Relaxed structures: Fd-3m C(110) on F-43m GaN(110)

3 cells of C(110) on 2 of GaN(110), with [1-1-2] along [001]; the film is strained by +3.2% and +3.2% in the plane and −0.4% along its normal. The learned potential PET-MAD placed the film on the substrate, for up to three pairs of terminations. DFT then relaxed up to 6 Å on each side of the interface, with the rest of the substrate held and the rest of the film rigid, and the same atoms of each slab alone.

The interface (C66Ga24H6N24), relaxed in r2SCAN+rVV10:
120
Lattice="0 4.4965 0 -6.359 0 0 0 0 46.08" pbc="T T F"
N -6.356 3.362 6.876
N -3.177 3.362 6.876
Ga -4.767 2.466 7.104
Ga -1.588 2.466 7.104
Ga -6.357 0.015 8.434
Ga -3.178 0.015 8.434
N -4.768 1.116 8.474
N -1.588 1.116 8.474
Ga -4.768 2.258 10.085
Ga -1.589 2.258 10.085
N -6.358 3.382 10.058
N -3.179 3.382 10.058
Ga -3.179 0 11.651
Ga 0 0 11.651
N -4.769 1.124 11.651
N -1.59 1.124 11.651
Ga -4.769 2.248 13.241
Ga -1.59 2.248 13.241
N -3.179 3.372 13.241
N 0 3.372 13.241
Ga -3.179 0 14.831
Ga 0 0 14.831
N -4.769 1.124 14.831
N -1.59 1.124 14.831
Ga -4.769 2.248 16.421
Ga -1.59 2.248 16.421
N -3.179 3.372 16.421
N 0 3.372 16.421
Ga -3.179 0 18.011
Ga 0 0 18.011
N -4.769 1.124 18.011
N -1.59 1.124 18.011
Ga -1.595 2.243 19.607
Ga -4.766 2.254 19.595
N -3.177 3.378 19.596
N -0.004 3.359 19.579
Ga -6.358 4.481 21.148
Ga -3.183 0.022 21.184
N -4.788 1.113 21.173
N -1.574 1.123 21.217
N -3.205 3.299 22.651
Ga -4.756 2.193 22.774
Ga -1.593 2.315 22.788
N -6.332 3.412 22.762
Ga -0.021 0.281 24.185
N -4.515 0.911 24.352
Ga -3.375 3.815 24.463
N -1.512 1.636 24.559
C -2.335 1.239 25.742
C -4.052 1.369 25.701
C -4.593 2.787 25.832
C -0.429 4.103 25.905
C -1.973 4.22 25.879
C -6.109 2.833 26.005
C -6.163 0.495 27.05
C -4.575 0.516 27.014
C -1.913 2.006 27.043
C -0.348 1.955 27.038
C -4.052 3.525 27.082
C -2.484 3.495 27.084
C -2.457 1.248 28.296
C -4.047 1.268 28.292
C -6.16 2.758 28.329
C -4.586 2.764 28.318
C -1.935 4.245 28.323
C -0.337 4.247 28.316
C -6.171 0.503 29.566
C -4.58 0.505 29.566
C -1.932 2.001 29.566
C -0.341 2.003 29.566
C -4.051 3.5 29.566
C -2.46 3.502 29.566
C -4.051 1.252 30.819
C -2.46 1.254 30.819
C -6.171 2.751 30.819
C -4.58 2.753 30.819
C -1.932 4.25 30.819
C -0.341 4.252 30.819
C -6.171 0.503 32.072
C -4.58 0.505 32.072
C -1.932 2.001 32.072
C -0.341 2.003 32.072
C -4.051 3.5 32.072
C -2.46 3.502 32.072
C -4.051 1.252 33.325
C -2.46 1.254 33.325
C -6.171 2.751 33.325
C -4.58 2.753 33.325
C -1.932 4.25 33.325
C -0.341 4.252 33.325
C -6.171 0.503 34.578
C -4.58 0.505 34.578
C -1.932 2.001 34.578
C -0.341 2.003 34.578
C -4.051 3.5 34.578
C -2.46 3.502 34.578
C -4.052 1.252 35.827
C -2.46 1.255 35.828
C -6.171 2.751 35.827
C -4.58 2.754 35.828
C -1.932 4.25 35.827
C -0.34 4.252 35.828
C -6.168 0.508 37.08
C -4.583 0.501 37.08
C -1.929 2.007 37.08
C -0.343 2 37.08
C -4.048 3.505 37.08
C -2.463 3.498 37.08
C -2.476 1.232 38.294
C -4.035 1.276 38.294
C -4.596 2.731 38.294
C -6.154 2.775 38.294
C -0.356 4.23 38.294
C -1.915 4.274 38.294
H -0.015 0.21 39.217
H -4.373 0.798 39.217
H -2.135 1.709 39.217
H -0.134 2.297 39.217
H -4.255 3.208 39.217
H -2.253 3.796 39.217

The strained slab of Fd-3m C(110) alone (C66H6), relaxed in r2SCAN+rVV10:
72
Lattice="0 4.4965 0 -6.359 0 0 0 0 26.88" pbc="T T F"
C -2.528 1.13 6.838
C -3.974 1.332 6.834
C -4.648 2.628 6.838
C -6.094 2.832 6.833
C -0.411 4.126 6.839
C -1.857 4.329 6.833
C -6.146 0.51 7.859
C -4.599 0.454 7.858
C -0.357 1.948 7.855
C -1.904 2.011 7.857
C -2.479 3.447 7.856
C -4.026 3.513 7.856
C -4.046 1.234 9.155
C -2.46 1.229 9.154
C -6.165 2.732 9.152
C -4.578 2.729 9.153
C -1.927 4.23 9.153
C -0.341 4.226 9.157
C -6.168 0.481 10.4
C -4.577 0.483 10.4
C -1.929 1.979 10.4
C -0.338 1.981 10.4
C -4.049 3.478 10.4
C -2.457 3.48 10.4
C -4.049 1.23 11.653
C -2.457 1.232 11.653
C -6.168 2.729 11.653
C -4.577 2.731 11.653
C -1.929 4.228 11.653
C -0.338 4.23 11.653
C -6.168 0.481 12.906
C -4.577 0.483 12.906
C -1.929 1.979 12.906
C -0.338 1.981 12.906
C -4.049 3.478 12.906
C -2.457 3.48 12.906
C -4.049 1.23 14.159
C -2.457 1.232 14.159
C -6.168 2.729 14.159
C -4.577 2.731 14.159
C -1.929 4.228 14.159
C -0.338 4.23 14.159
C -6.168 0.481 15.412
C -4.577 0.483 15.412
C -1.929 1.979 15.412
C -0.338 1.981 15.412
C -4.049 3.478 15.412
C -2.457 3.48 15.412
C -4.049 1.23 16.662
C -2.457 1.233 16.662
C -6.168 2.729 16.662
C -4.577 2.732 16.662
C -1.929 4.228 16.662
C -0.337 4.23 16.662
C -6.165 0.486 17.915
C -4.58 0.479 17.915
C -1.926 1.985 17.915
C -0.34 1.978 17.915
C -4.045 3.483 17.915
C -2.46 3.476 17.915
C -2.473 1.21 19.128
C -4.032 1.254 19.128
C -4.593 2.709 19.128
C -6.151 2.753 19.128
C -0.353 4.208 19.128
C -1.912 4.252 19.128
H -0.012 0.188 20.052
H -4.37 0.776 20.052
H -2.132 1.687 20.052
H -0.131 2.275 20.052
H -4.252 3.186 20.052
H -2.25 3.773 20.052
